Relaxed structures from a DFT study of these cases:
- bis(ethylcyclopentadienyl)ruthenium adsorbed on a full inhibitor layer of acetic acid (bound by AcOH + OH* → C2H3O2* + H2O; 5.6 per nm²) on Cu2O(100) with 5.6 bridging OH per nm² (a model of copper's native oxide)
- the reaction Ru(EtCp)2 → C14H17Ru* + H* (by C-H scission; Ru(EtCp)2 = bis(ethylcyclopentadienyl)ruthenium) at a full inhibitor layer of acetic acid (bound by AcOH + OH* → C2H3O2* + H2O; 5.6 per nm²) on Cu2O(100) with 5.6 bridging OH per nm² (a model of copper's native oxide)
- the reaction [C2H3O2]* + Ru(EtCp)2 → EtCp* + [C2H3O2]Ru(EtCp)* (Ru(EtCp)2 = bis(ethylcyclopentadienyl)ruthenium) at a full inhibitor layer of acetic acid (bound by AcOH + OH* → C2H3O2* + H2O; 5.6 per nm²) on Cu2O(100) with 5.6 bridging OH per nm² (a model of copper's native oxide)
- bis(ethylcyclopentadienyl)ruthenium adsorbed on a full inhibitor layer of acetic acid (bound by AcOH + OH* → C2H3O2* + H2O; 5.6 per nm²), less one molecule per cell, on Cu2O(100) with 5.6 bridging OH per nm² (a model of copper's native oxide)
- the reaction Ru(EtCp)2 → C14H17Ru* + H* (by C-H scission, and then H2O leaves to the gas; Ru(EtCp)2 = bis(ethylcyclopentadienyl)ruthenium) at a full inhibitor layer of acetic acid (bound by AcOH + OH* → C2H3O2* + H2O; 5.6 per nm²), less one molecule per cell, on Cu2O(100) with 5.6 bridging OH per nm² (a model of copper's native oxide)
- the reaction [C2H3O2]* + Ru(EtCp)2 → EtCp* + [C2H3O2]Ru(EtCp)* (Ru(EtCp)2 = bis(ethylcyclopentadienyl)ruthenium) at a full inhibitor layer of acetic acid (bound by AcOH + OH* → C2H3O2* + H2O; 5.6 per nm²), less one molecule per cell, on Cu2O(100) with 5.6 bridging OH per nm² (a model of copper's native oxide)

They can include metastable forms and reference structures, such as a clean host or a free molecule. Learned potentials proposed many of the starting structures, and made any amorphous part.

A slab (C30Cu64H50O48Ru), relaxed in r2SCAN+rVV10 with the first 56 atoms held:
193
Lattice="11.9648 0 0 0 11.9648 0 0 0 32.5" pbc="T T F"
H 2.984 0.804 6.008
H 8.967 0.816 6.012
H 5.975 3.802 6.002
H 11.955 3.81 6.005
H 2.991 6.791 6.003
H 8.97 6.787 6
H 5.982 9.79 6.003
H 11.963 9.783 6.015
O 5.976 2.989 6.521
O 11.957 2.994 6.521
O 2.989 5.976 6.522
O 8.971 5.975 6.521
O 5.98 8.975 6.521
O 11.962 8.967 6.53
O 2.984 11.954 6.526
O 8.966 11.963 6.525
Cu 1.565 0.014 7.71
Cu 4.402 0.014 7.711
Cu 7.549 0.019 7.711
Cu 10.384 0.017 7.71
Cu 1.411 3.013 7.706
Cu 4.558 3.011 7.706
Cu 7.394 3.013 7.707
Cu 10.54 3.014 7.707
Cu 1.57 6.001 7.707
Cu 4.406 5.999 7.708
Cu 7.552 5.999 7.706
Cu 10.388 6.001 7.708
Cu 1.416 8.988 7.714
Cu 4.563 8.997 7.707
Cu 7.397 8.995 7.708
Cu 10.542 8.988 7.713
O 5.975 0.001 8.656
O 2.984 2.989 8.651
O 8.967 2.991 8.653
O 5.98 5.982 8.652
O 11.962 5.983 8.652
O 2.992 8.972 8.655
O 8.968 8.971 8.656
O 11.957 11.963 8.655
Cu 2.983 1.487 9.713
Cu 5.978 1.505 9.71
Cu 8.969 1.488 9.714
Cu 11.959 1.503 9.708
Cu 2.985 4.491 9.708
Cu 5.98 4.481 9.716
Cu 8.97 4.493 9.71
Cu 11.96 4.482 9.714
Cu 2.989 7.469 9.715
Cu 5.978 7.486 9.708
Cu 8.969 7.469 9.718
Cu 11.961 7.485 9.71
Cu 2.986 10.476 9.71
Cu 5.977 10.463 9.717
Cu 8.969 10.476 9.71
Cu 11.958 10.46 9.715
O 6.106 2.99 10.78
O 11.929 2.996 10.799
O 3.128 5.979 10.782
O 8.882 5.978 10.794
O 6.118 8.97 10.781
O 11.731 8.969 10.769
O 2.86 11.961 10.802
O 9.038 11.955 10.792
Cu 1.341 8.967 11.685
Cu 7.477 11.884 11.747
Cu 4.586 2.937 11.817
Cu 1.526 2.96 11.78
Cu 10.393 5.909 11.83
Cu 1.588 5.971 11.792
Cu 4.591 9.03 11.781
Cu 4.394 11.961 11.815
Cu 7.574 2.834 11.909
Cu 10.44 2.916 11.896
Cu 4.601 5.951 11.91
Cu 7.443 5.973 11.937
Cu 10.301 8.942 11.923
Cu 1.417 0.08 11.966
Cu 10.46 0.093 11.955
Cu 7.452 8.924 12.039
O 2.936 9.107 12.548
O 3.048 2.894 12.801
O 0.011 5.92 12.752
O 5.964 11.876 12.769
O 9.023 2.638 12.989
O 11.903 0.216 13.085
O 6.022 5.973 13.083
O 8.92 8.891 13.141
Cu 3.069 7.569 13.54
Cu 6.125 4.173 13.629
Cu 5.973 1.551 13.666
Cu 11.827 7.441 13.743
Cu 5.773 7.825 13.696
Cu 8.901 10.664 13.722
Cu 0.484 4.479 13.771
Cu 3.231 4.538 13.759
Cu 2.497 10.419 13.764
Cu 3.197 1.357 13.897
Cu 8.831 4.16 13.931
Cu 8.955 7.196 13.876
Cu 5.436 10.484 13.897
Cu 11.67 10.535 13.874
Cu 0.5 1.658 14.079
O 8.317 0.114 14.823
O 3.287 6.179 14.781
O 11.635 8.922 14.827
O 0.982 3.187 15.024
O 8.762 5.695 15.028
O 6.092 2.828 15.105
O 1.943 10.951 15.445
O 3.965 3.418 15.5
O 3.441 0.63 15.641
O 5.783 7.981 15.65
O 5.015 10.079 15.67
H 10.666 0.645 15.751
H 10.575 3.358 15.838
C 5.049 3.002 15.886
H 7.873 9.766 15.902
C 3.156 6.678 15.999
C 7.967 11.878 16.009
C 11.437 8.981 16.147
C 2.669 11.719 16.133
C 8.187 5.677 16.207
O 2.689 7.799 16.156
C 5.323 8.994 16.241
Cu 8.338 2.744 16.338
C 1.088 3.696 16.257
H 11.159 6.854 16.316
O 0.869 4.883 16.438
H 8.528 7.791 16.428
C 10.6 1.268 16.634
C 8.069 10.541 16.646
O 7.499 0.906 16.689
C 10.333 2.681 16.655
O 7.667 4.652 16.664
O 11.167 10.038 16.68
C 11.588 7.687 16.874
H 2.451 2.26 16.958
H 4.781 5.808 17.032
C 8.243 6.927 17.022
H 0.689 7.472 16.968
H 9.1 10.425 16.997
H 3.294 4.861 17.107
C 3.693 5.867 17.138
C 1.542 2.746 17.304
C 5.225 2.66 17.334
H 5.111 1.544 17.4
H 0.778 1.978 17.449
H 7.271 7.091 17.476
H 7.382 10.453 17.482
C 2.553 11.57 17.619
H 6.199 3.062 17.695
H 10.559 5.163 17.656
C 5.103 8.951 17.729
H 8.977 6.777 17.815
C 10.732 0.833 17.949
H 4.424 3.09 17.927
H 11.145 7.764 17.865
H 4.072 8.629 17.889
H 2.716 10.523 17.875
H 1.528 11.816 17.906
C 10.377 3.099 18.036
H 3.254 0.249 18.146
H 3.436 6.347 18.079
H 5.223 9.948 18.149
H 1.707 3.273 18.241
H 5.766 8.241 18.218
H 10.899 11.774 18.254
C 10.308 4.519 18.504
Ru 6.726 1.236 18.569
C 10.6 1.957 18.806
H 9.282 4.781 18.797
H 6.94 4.439 19.386
H 0.322 4.709 19.36
C 11.248 4.852 19.659
H 7.197 10.572 19.663
H 10.717 1.94 19.883
C 6.971 11.594 19.928
H 4.721 11.65 19.912
H 11.129 5.893 19.975
C 5.659 0.2 20.066
C 7.923 0.649 20.215
H 8.994 0.556 20.15
C 5.81 1.564 20.468
C 7.206 1.863 20.538
H 8.826 3.207 20.469
H 11.057 4.219 20.529
C 7.029 4.398 20.474
H 5.003 2.265 20.623
H 7.533 5.309 20.8
C 7.826 3.172 20.905
H 6.025 4.404 20.904
H 7.958 3.184 21.995

A slab (C28Cu64H48O47Ru), relaxed in r2SCAN+rVV10 with the first 56 atoms held:
188
Lattice="11.9648 0 0 0 11.9648 0 0 0 30" pbc="T T F"
H 2.984 0.804 6.008
H 8.967 0.816 6.012
H 5.975 3.802 6.002
H 11.955 3.81 6.005
H 2.991 6.791 6.003
H 8.97 6.787 6
H 5.982 9.79 6.003
H 11.963 9.783 6.015
O 5.976 2.989 6.521
O 11.957 2.994 6.521
O 2.989 5.976 6.522
O 8.971 5.975 6.521
O 5.98 8.975 6.521
O 11.962 8.967 6.53
O 2.984 11.954 6.526
O 8.966 11.963 6.525
Cu 1.565 0.014 7.71
Cu 4.402 0.014 7.711
Cu 7.549 0.019 7.712
Cu 10.384 0.017 7.71
Cu 1.411 3.013 7.706
Cu 4.558 3.011 7.706
Cu 7.394 3.013 7.707
Cu 10.54 3.014 7.707
Cu 1.57 6.001 7.707
Cu 4.406 5.999 7.709
Cu 7.552 5.999 7.706
Cu 10.388 6.001 7.708
Cu 1.416 8.988 7.714
Cu 4.563 8.997 7.707
Cu 7.397 8.995 7.708
Cu 10.542 8.988 7.713
O 5.975 0.001 8.656
O 2.984 2.989 8.651
O 8.967 2.991 8.653
O 5.98 5.982 8.652
O 11.962 5.983 8.652
O 2.992 8.972 8.655
O 8.968 8.971 8.656
O 11.957 11.963 8.655
Cu 2.983 1.487 9.713
Cu 5.978 1.505 9.71
Cu 8.969 1.488 9.714
Cu 11.959 1.503 9.708
Cu 2.985 4.491 9.708
Cu 5.98 4.481 9.716
Cu 8.97 4.493 9.71
Cu 11.96 4.482 9.714
Cu 2.989 7.469 9.715
Cu 5.978 7.486 9.708
Cu 8.969 7.469 9.718
Cu 11.961 7.485 9.71
Cu 2.986 10.476 9.71
Cu 5.977 10.463 9.717
Cu 8.969 10.476 9.71
Cu 11.958 10.46 9.715
O 0.039 2.992 10.791
O 5.943 2.994 10.786
O 2.972 5.972 10.775
O 8.98 5.975 10.782
O 5.97 8.973 10.804
O 11.928 8.972 10.799
O 2.992 11.962 10.789
O 8.98 11.96 10.797
Cu 7.443 2.903 11.842
Cu 10.501 2.907 11.837
Cu 10.478 5.94 11.839
Cu 4.458 5.981 11.842
Cu 7.481 5.959 11.838
Cu 1.472 8.949 11.849
Cu 1.517 0.002 11.884
Cu 4.458 0.005 11.903
Cu 1.504 2.893 11.894
Cu 4.471 2.91 11.884
Cu 1.499 5.947 11.859
Cu 4.47 8.961 11.866
Cu 7.457 8.987 11.88
Cu 10.422 9.023 11.859
Cu 7.522 11.939 11.909
Cu 10.412 0.012 11.955
O 8.974 2.709 12.833
O 0.012 0.085 12.933
O 5.997 0.099 12.913
O 0.002 5.946 12.909
O 5.967 6.007 12.867
O 2.966 8.96 12.893
O 8.939 9.084 12.938
O 2.992 2.702 12.956
Cu 3.005 10.801 13.572
Cu 9.033 4.358 13.65
Cu 2.958 4.346 13.783
Cu 5.907 4.435 13.818
Cu 2.966 7.392 13.809
Cu 9.055 7.441 13.75
Cu 11.856 7.519 13.839
Cu 8.968 10.818 13.799
Cu 5.986 1.635 13.932
Cu 0.061 4.41 13.897
Cu 11.67 10.526 13.896
Cu 0.119 1.538 14.034
Cu 6.247 7.469 13.958
Cu 2.994 1.319 14.204
Cu 9.279 1.465 14.168
Cu 5.522 10.853 14.195
O 9.142 5.866 14.762
O 2.952 5.862 14.872
O 11.625 8.99 14.938
O 0.202 3.023 15.128
O 5.879 3.073 15.066
O 2.255 10.556 15.362
H 6.67 3.231 15.608
O 6.583 8.275 15.571
O 8.548 10.923 15.683
O 5.217 10.042 15.805
O 2.958 0.632 15.927
O 9.557 0.936 15.921
C 8.652 5.642 15.984
C 3.358 5.939 16.145
O 8.062 4.604 16.229
C 2.573 11.417 16.221
H 3.114 3.79 16.292
C 5.906 9.088 16.265
C 11.801 9.118 16.261
C 11.951 3.292 16.426
C 9.074 11.821 16.392
H 0.063 6.983 16.529
O 3.715 6.996 16.624
H 9.121 7.667 16.562
H 1.518 7.959 16.737
O 11.629 4.409 16.775
O 11.514 10.154 16.822
C 3.282 4.661 16.927
C 0.441 7.925 16.932
H 11.773 1.229 16.967
C 8.963 6.685 17.009
H 6.416 0.379 17.236
H 4.608 2.326 17.238
C 0.257 2.146 17.35
H 1.339 1.987 17.393
H 4.202 4.531 17.496
H 9.878 6.36 17.512
H 2.453 4.751 17.635
H 8.166 6.73 17.747
C 2.488 11.052 17.67
C 5.944 8.91 17.751
H 2.806 10.017 17.794
C 9.131 11.656 17.879
H 5.601 7.904 17.988
H 0.277 7.973 18.006
H 1.441 11.113 17.976
C 5.839 0.691 18.094
C 4.866 1.729 18.097
H 8.856 3.018 18.141
H 6.978 9.01 18.087
H 5.321 9.648 18.248
H 8.793 10.664 18.166
H 10.159 11.797 18.209
H 11.842 2.375 18.343
H 3.091 11.724 18.276
H 8.507 0.455 18.351
H 6.935 4.843 18.419
C 8.3 3.202 19.049
C 7.278 4.188 19.204
C 5.874 0.113 19.401
C 4.291 1.787 19.404
H 5.088 6.053 19.393
Ru 6.416 2.218 19.553
H 3.505 2.454 19.729
H 6.518 11.271 19.718
H 4.1 4.693 19.91
C 4.913 0.787 20.223
C 8.446 2.525 20.298
C 4.689 5.537 20.268
H 9.142 1.728 20.513
C 6.787 4.132 20.549
H 4.023 6.231 20.782
C 7.516 3.098 21.219
C 5.799 5.055 21.192
C 4.548 0.456 21.636
H 6.345 5.925 21.583
H 3.656 11.781 21.63
H 5.891 10.749 21.982
H 4.255 1.379 22.145
H 5.367 4.553 22.062
H 7.387 2.815 22.254
H 6.57 0.359 22.397
C 5.657 11.724 22.413
H 5.365 11.563 23.451

A slab (C28Cu64H48O47Ru), relaxed in r2SCAN+rVV10 with the first 56 atoms held:
188
Lattice="11.9648 0 0 0 11.9648 0 0 0 30" pbc="T T F"
H 2.984 0.804 6.008
H 8.967 0.816 6.012
H 5.975 3.802 6.002
H 11.955 3.81 6.005
H 2.991 6.791 6.003
H 8.97 6.787 6
H 5.982 9.79 6.003
H 11.963 9.783 6.015
O 5.976 2.989 6.521
O 11.957 2.994 6.521
O 2.989 5.976 6.522
O 8.971 5.975 6.521
O 5.98 8.975 6.521
O 11.962 8.967 6.53
O 2.984 11.954 6.526
O 8.966 11.963 6.525
Cu 1.565 0.014 7.71
Cu 4.402 0.014 7.711
Cu 7.549 0.019 7.712
Cu 10.384 0.017 7.71
Cu 1.411 3.013 7.706
Cu 4.558 3.011 7.706
Cu 7.394 3.013 7.707
Cu 10.54 3.014 7.707
Cu 1.57 6.001 7.707
Cu 4.406 5.999 7.709
Cu 7.552 5.999 7.706
Cu 10.388 6.001 7.708
Cu 1.416 8.988 7.714
Cu 4.563 8.997 7.707
Cu 7.397 8.995 7.708
Cu 10.542 8.988 7.713
O 5.975 0.001 8.656
O 2.984 2.989 8.651
O 8.967 2.991 8.653
O 5.98 5.982 8.652
O 11.962 5.983 8.652
O 2.992 8.972 8.655
O 8.968 8.971 8.656
O 11.957 11.963 8.655
Cu 2.983 1.487 9.713
Cu 5.978 1.505 9.71
Cu 8.969 1.488 9.714
Cu 11.959 1.503 9.708
Cu 2.985 4.491 9.708
Cu 5.98 4.481 9.716
Cu 8.97 4.493 9.71
Cu 11.96 4.482 9.714
Cu 2.989 7.469 9.715
Cu 5.978 7.486 9.708
Cu 8.969 7.469 9.718
Cu 11.961 7.485 9.71
Cu 2.986 10.476 9.71
Cu 5.977 10.463 9.717
Cu 8.969 10.476 9.71
Cu 11.958 10.46 9.715
O 8.969 0.002 10.78
O 6.013 2.991 10.793
O 11.951 2.994 10.797
O 2.978 5.973 10.786
O 8.968 5.973 10.786
O 5.897 8.969 10.804
O 11.962 8.972 10.789
O 3.046 11.96 10.787
Cu 10.456 0.072 11.846
Cu 4.48 5.937 11.85
Cu 1.47 5.955 11.837
Cu 7.442 8.983 11.783
Cu 10.426 9.014 11.794
Cu 1.585 0.034 11.89
Cu 1.483 2.917 11.869
Cu 4.511 2.91 11.856
Cu 7.484 2.932 11.902
Cu 10.475 2.954 11.903
Cu 10.436 5.938 11.888
Cu 7.476 5.967 11.86
Cu 1.476 9.031 11.871
Cu 4.43 8.967 11.924
Cu 4.498 11.914 11.906
Cu 7.531 11.953 11.912
O 0.027 0.209 12.841
O 8.925 9.067 12.826
O 3.001 2.701 12.89
O 5.981 5.975 12.912
O 11.952 5.955 12.926
O 6.018 11.937 12.934
O 8.979 2.792 12.962
O 2.929 9.088 12.962
Cu 9.127 10.879 13.584
Cu 2.912 4.336 13.737
Cu 9.003 7.471 13.697
Cu 3.063 10.898 13.714
Cu 9.002 4.433 13.834
Cu 2.708 7.462 13.776
Cu 11.806 7.542 13.844
Cu 11.769 10.622 13.771
Cu 5.792 1.515 13.913
Cu 0.022 1.693 13.921
Cu 5.726 4.389 13.852
Cu 11.863 4.384 13.87
Cu 5.38 7.33 14.014
Cu 2.715 1.435 14.224
Cu 8.815 1.401 14.181
Cu 5.669 10.75 14.276
O 2.64 5.866 14.768
O 11.617 9.103 14.838
O 8.829 6.027 14.863
O 5.413 2.942 14.996
O 11.948 3.059 15.196
O 8.529 10.529 15.41
O 4.787 7.934 15.647
O 2.527 10.631 15.566
H 6.036 3.045 15.731
O 7.103 5.015 15.825
C 7.859 5.975 15.767
O 8.627 0.742 15.903
O 2.228 0.851 15.92
O 5.463 10.052 15.948
C 10.989 3.005 16.138
O 9.995 3.703 16.078
C 2.381 5.954 16.074
C 11.357 9.371 16.118
C 8.509 11.482 16.229
H 8.053 8.073 16.272
C 4.935 8.977 16.343
C 2.245 11.603 16.309
H 2.254 3.825 16.357
H 10.664 7.364 16.454
O 11.33 10.524 16.506
O 1.981 6.992 16.56
C 7.794 7.118 16.735
H 11.232 1.024 16.858
H 3.753 4.584 16.897
C 2.667 4.708 16.853
C 11.128 8.186 16.999
H 5.819 0.404 17.086
H 4.058 2.412 17.11
C 11.291 2.046 17.245
H 6.798 7.159 17.168
H 0.136 7.834 17.348
H 8.513 6.917 17.534
H 0.35 2.196 17.59
H 8.318 3.009 17.677
C 8.369 11.176 17.689
H 3.585 8.306 17.84
C 4.493 8.904 17.773
H 7.712 10.317 17.826
C 1.933 11.343 17.753
H 2.272 4.797 17.862
H 10.52 8.481 17.851
H 1.759 10.284 17.916
C 5.284 0.76 17.954
C 4.348 1.835 17.971
H 10.574 2.171 18.053
H 6.492 4.907 18.11
H 9.367 10.913 18.052
H 1.061 11.915 18.058
H 7.999 0.076 18.238
H 4.347 9.9 18.18
H 5.271 8.402 18.358
H 2.782 11.679 18.351
C 7.85 3.222 18.628
C 6.882 4.245 18.867
H 4.837 6.192 19.191
C 5.362 0.223 19.278
C 3.845 1.958 19.303
Ru 5.992 2.308 19.317
H 3.1 2.663 19.642
H 5.988 11.366 19.59
H 3.829 4.869 19.754
C 8.086 2.551 19.868
H 8.766 1.728 20.029
C 4.471 0.963 20.124
C 4.461 5.693 20.086
C 6.511 4.216 20.25
H 3.845 6.411 20.631
C 7.263 3.163 20.864
C 5.599 5.171 20.953
H 6.197 6.018 21.314
H 3.265 0.072 21.623
C 4.164 0.7 21.564
H 5.196 4.683 21.846
H 7.22 2.895 21.91
H 5.502 10.995 21.937
H 3.901 1.649 22.042
H 6.213 0.614 22.247
C 5.296 0.028 22.329
H 5.044 11.885 23.385

A slab (C28Cu64H48O47Ru), relaxed in r2SCAN+rVV10 with the first 56 atoms held:
188
Lattice="11.9648 0 0 0 11.9648 0 0 0 30" pbc="T T F"
H 2.984 0.804 6.008
H 8.967 0.816 6.012
H 5.975 3.802 6.002
H 11.955 3.81 6.005
H 2.991 6.791 6.003
H 8.97 6.787 6
H 5.982 9.79 6.003
H 11.963 9.783 6.015
O 5.976 2.989 6.521
O 11.957 2.994 6.521
O 2.989 5.976 6.522
O 8.971 5.975 6.521
O 5.98 8.975 6.521
O 11.962 8.967 6.53
O 2.984 11.954 6.526
O 8.966 11.963 6.525
Cu 1.565 0.014 7.71
Cu 4.402 0.014 7.711
Cu 7.549 0.019 7.712
Cu 10.384 0.017 7.71
Cu 1.411 3.013 7.706
Cu 4.558 3.011 7.706
Cu 7.394 3.013 7.707
Cu 10.54 3.014 7.707
Cu 1.57 6.001 7.707
Cu 4.406 5.999 7.709
Cu 7.552 5.999 7.706
Cu 10.388 6.001 7.708
Cu 1.416 8.988 7.714
Cu 4.563 8.997 7.707
Cu 7.397 8.995 7.708
Cu 10.542 8.988 7.713
O 5.975 0.001 8.656
O 2.984 2.989 8.651
O 8.967 2.991 8.653
O 5.98 5.982 8.652
O 11.962 5.983 8.652
O 2.992 8.972 8.655
O 8.968 8.971 8.656
O 11.957 11.963 8.655
Cu 2.983 1.487 9.713
Cu 5.978 1.505 9.71
Cu 8.969 1.488 9.714
Cu 11.959 1.503 9.708
Cu 2.985 4.491 9.708
Cu 5.98 4.481 9.716
Cu 8.97 4.493 9.71
Cu 11.96 4.482 9.714
Cu 2.989 7.469 9.715
Cu 5.978 7.486 9.708
Cu 8.969 7.469 9.718
Cu 11.961 7.485 9.71
Cu 2.986 10.476 9.71
Cu 5.977 10.463 9.717
Cu 8.969 10.476 9.71
Cu 11.958 10.46 9.715
O 0.08 2.994 10.787
O 5.927 2.995 10.783
O 2.978 5.972 10.777
O 8.967 5.977 10.786
O -0.001 8.97 10.796
O 5.967 8.972 10.804
O 2.983 11.963 10.79
O 8.961 11.957 10.805
Cu 7.45 2.909 11.801
Cu 10.53 2.911 11.811
Cu 4.461 6.003 11.847
Cu 7.467 5.99 11.842
Cu 10.467 5.957 11.838
Cu 4.433 0.02 11.92
Cu 10.451 0.017 11.879
Cu 1.534 2.899 11.905
Cu 4.477 2.919 11.905
Cu 1.503 5.971 11.858
Cu 1.492 8.978 11.869
Cu 4.475 8.988 11.876
Cu 7.458 8.992 11.872
Cu 10.469 9.051 11.861
Cu 7.493 11.931 11.912
Cu 1.506 11.958 11.879
O 8.987 2.753 12.781
O 11.963 0.037 12.925
O 5.971 0.113 12.924
O 11.962 5.978 12.897
O 5.96 6.051 12.885
O 2.982 9.027 12.919
O 8.964 9.075 12.913
O 3.009 2.732 12.99
Cu 9.004 4.384 13.634
Cu 2.97 10.848 13.634
Cu 2.979 4.379 13.803
Cu 6.042 4.464 13.813
Cu 2.961 7.446 13.812
Cu 9.062 7.449 13.79
Cu 6.103 1.649 13.931
Cu 0.091 4.43 13.863
Cu 11.887 7.532 13.86
Cu 11.719 10.476 13.899
Cu 9.286 1.447 14.047
Cu 0.129 1.518 13.988
Cu 6.285 7.509 13.969
Cu 8.582 10.408 14.129
Cu 5.518 10.839 14.191
Cu 3.047 1.369 14.253
O 9.104 5.862 14.79
O 3.002 5.91 14.863
O 11.639 8.976 14.985
O 0.214 3.016 15.067
O 6.133 3.098 15.056
O 2.211 10.66 15.424
H 6.96 3.254 15.547
O 6.685 8.321 15.571
O 9.637 0.844 15.753
O 5.226 10.013 15.802
O 8.248 11.056 15.832
O 3.052 0.687 15.978
C 8.775 5.569 16.047
C 3.492 5.998 16.108
H 4.424 4.103 16.329
O 8.311 4.474 16.324
C 5.991 9.123 16.268
C 11.773 9.107 16.315
C 2.578 11.508 16.279
C 0.049 3.295 16.369
C 8.977 11.931 16.383
H 0.217 7 16.573
O 3.79 7.074 16.584
H 9.124 7.613 16.642
H 2.705 4.112 16.731
O 11.773 4.431 16.726
C 3.631 4.686 16.811
H 1.583 8.091 16.785
H 11.802 1.224 16.885
O 11.373 10.102 16.88
C 0.513 7.968 16.982
C 9.086 6.613 17.071
C 0.271 2.138 17.292
H 5.006 2.162 17.28
H 1.35 1.98 17.387
H 10.064 6.356 17.488
C 2.45 11.153 17.727
C 6.086 8.985 17.753
C 9.044 0.007 17.876
H 3.889 4.847 17.853
H 8.352 6.567 17.872
H 3.036 10.248 17.901
H 1.406 10.91 17.937
H 5.502 8.109 18.039
H 7.123 8.814 18.04
H 0.344 7.995 18.056
H 10.085 0.099 18.182
H 8.499 0.886 18.23
H 5.687 9.865 18.25
H 6.31 0.056 18.291
C 4.881 1.77 18.277
H 11.817 2.363 18.27
H 8.609 11.075 18.311
H 2.804 11.952 18.372
H 8.121 3.803 18.546
H 6.038 5.555 18.497
C 5.572 0.644 18.815
H 3.299 3.076 19.186
C 3.982 2.246 19.281
C 7.744 3.658 19.55
C 6.108 5.687 19.582
H 4.275 6.852 19.614
H 6.785 6.537 19.739
Ru 6.024 2.401 20.025
H 4.078 5.169 20.129
H 4.349 9.708 20.079
C 5.121 0.419 20.158
C 6.736 4.463 20.174
C 4.743 6.034 20.166
H 8.894 1.886 20.302
C 4.131 1.418 20.438
C 8.145 2.644 20.473
H 6.495 10.876 20.75
C 4.488 10.129 21.076
C 5.519 11.261 21.063
H 4.826 6.341 21.21
H 3.592 1.524 21.368
H 3.517 10.495 21.416
C 6.519 3.93 21.488
C 7.386 2.809 21.671
H 4.799 9.322 21.741
H 5.647 11.643 22.08
H 5.814 4.305 22.213
H 7.454 2.196 22.557

A slab (C14Cu64H30O47), relaxed in r2SCAN+rVV10 with the first 56 atoms held:
155
Lattice="11.9648 0 0 0 11.9648 0 0 0 25" pbc="T T F"
H 2.984 0.804 6.008
H 8.967 0.816 6.012
H 5.975 3.802 6.002
H 11.955 3.81 6.005
H 2.991 6.791 6.003
H 8.97 6.787 6
H 5.982 9.79 6.003
H 11.963 9.783 6.015
O 5.976 2.989 6.521
O 11.957 2.994 6.521
O 2.989 5.976 6.522
O 8.971 5.975 6.521
O 5.98 8.975 6.521
O 11.962 8.967 6.53
O 2.984 11.954 6.526
O 8.966 11.963 6.525
Cu 1.565 0.014 7.71
Cu 4.402 0.014 7.711
Cu 7.549 0.019 7.712
Cu 10.384 0.017 7.71
Cu 1.411 3.013 7.706
Cu 4.558 3.011 7.706
Cu 7.394 3.013 7.707
Cu 10.54 3.014 7.707
Cu 1.57 6.001 7.707
Cu 4.406 5.999 7.708
Cu 7.552 5.999 7.706
Cu 10.388 6.001 7.708
Cu 1.416 8.988 7.714
Cu 4.563 8.997 7.707
Cu 7.397 8.995 7.708
Cu 10.542 8.988 7.713
O 5.975 0.001 8.656
O 2.984 2.989 8.651
O 8.967 2.991 8.653
O 5.98 5.982 8.652
O 11.962 5.983 8.652
O 2.992 8.972 8.655
O 8.968 8.971 8.656
O 11.957 11.963 8.655
Cu 2.983 1.487 9.713
Cu 5.978 1.505 9.71
Cu 8.969 1.488 9.714
Cu 11.959 1.503 9.708
Cu 2.985 4.491 9.708
Cu 5.98 4.481 9.716
Cu 8.97 4.493 9.71
Cu 11.96 4.482 9.714
Cu 2.989 7.469 9.715
Cu 5.978 7.486 9.708
Cu 8.969 7.469 9.718
Cu 11.961 7.485 9.71
Cu 2.986 10.476 9.71
Cu 5.977 10.463 9.717
Cu 8.969 10.476 9.71
Cu 11.958 10.46 9.715
O 0.073 2.994 10.785
O 5.948 2.992 10.784
O 2.956 5.971 10.775
O 8.998 5.973 10.786
O 5.953 8.973 10.809
O 11.924 8.973 10.804
O 3.006 11.961 10.79
O 8.967 11.961 10.789
Cu 7.472 2.909 11.804
Cu 10.532 2.926 11.821
Cu 4.453 5.972 11.824
Cu 7.49 5.954 11.83
Cu 1.528 2.874 11.895
Cu 4.484 2.877 11.887
Cu 1.494 5.98 11.872
Cu 10.479 5.952 11.87
Cu 7.447 8.921 11.877
Cu 1.464 8.951 11.863
Cu 4.458 8.964 11.886
Cu 10.41 8.961 11.863
Cu 4.456 11.934 11.925
Cu 7.518 11.916 11.914
Cu 1.52 11.951 11.867
Cu 10.413 11.961 11.922
O 9.003 2.73 12.798
O 5.964 5.996 12.842
O 5.999 0.011 12.934
O 0.009 0.066 12.903
O 0.01 6.009 12.937
O 8.925 8.932 12.942
O 2.951 8.965 12.921
O 3.007 2.663 12.959
Cu 2.959 10.799 13.615
Cu 8.988 4.341 13.686
Cu 9.012 10.754 13.653
Cu 3.016 4.303 13.782
Cu 6.001 4.416 13.783
Cu 3.01 7.385 13.821
Cu 6.089 1.571 13.911
Cu 11.942 4.45 13.882
Cu 8.971 7.346 13.851
Cu 11.794 7.559 13.891
Cu 11.615 10.539 13.898
Cu 9.094 1.343 14.042
Cu 11.963 1.531 13.988
Cu 6.119 7.407 14.018
Cu 3.072 1.325 14.244
Cu 5.476 10.776 14.213
O 3.032 5.826 14.845
O 9.004 5.786 14.879
O 6.063 3.038 15.007
O 11.516 9.033 14.974
O 11.957 3.021 15.067
O 2.137 10.667 15.388
H 6.865 3.195 15.54
O 8.311 10.728 15.477
O 6.339 8.131 15.687
O 9.109 0.82 15.825
O 5.098 9.999 15.827
O 3.043 0.659 15.976
C 8.604 5.49 16.119
C 3.281 5.884 16.162
C 8.634 11.678 16.235
C 5.714 9.018 16.334
C 11.627 9.186 16.303
C 2.532 11.49 16.254
C 11.769 3.28 16.373
H 4.28 4.021 16.447
O 8.156 4.388 16.381
H 2.527 3.933 16.593
H 11.83 7.057 16.612
O 11.586 4.419 16.747
O 3.401 6.954 16.72
H 8.811 7.557 16.704
C 3.399 4.547 16.83
O 11.316 10.232 16.831
H 11.224 1.281 16.895
H 1.317 8.014 16.858
C 0.233 8.002 17.015
C 8.82 6.559 17.142
H 0.939 1.713 17.221
C 11.874 2.079 17.258
H 9.798 6.369 17.591
C 2.388 11.124 17.699
C 8.48 11.528 17.717
C 5.687 8.882 17.826
H 2.812 10.131 17.848
H 3.482 4.674 17.906
H 8.065 6.474 17.919
H 1.324 11.062 17.937
H 7.852 10.675 17.956
H 8.075 0.478 18.148
H 0.03 8.067 18.082
H 4.919 8.145 18.071
H 9.476 11.362 18.132
H 6.643 8.503 18.183
H 11.615 2.347 18.279
H 5.443 9.83 18.299
H 2.88 11.85 18.341
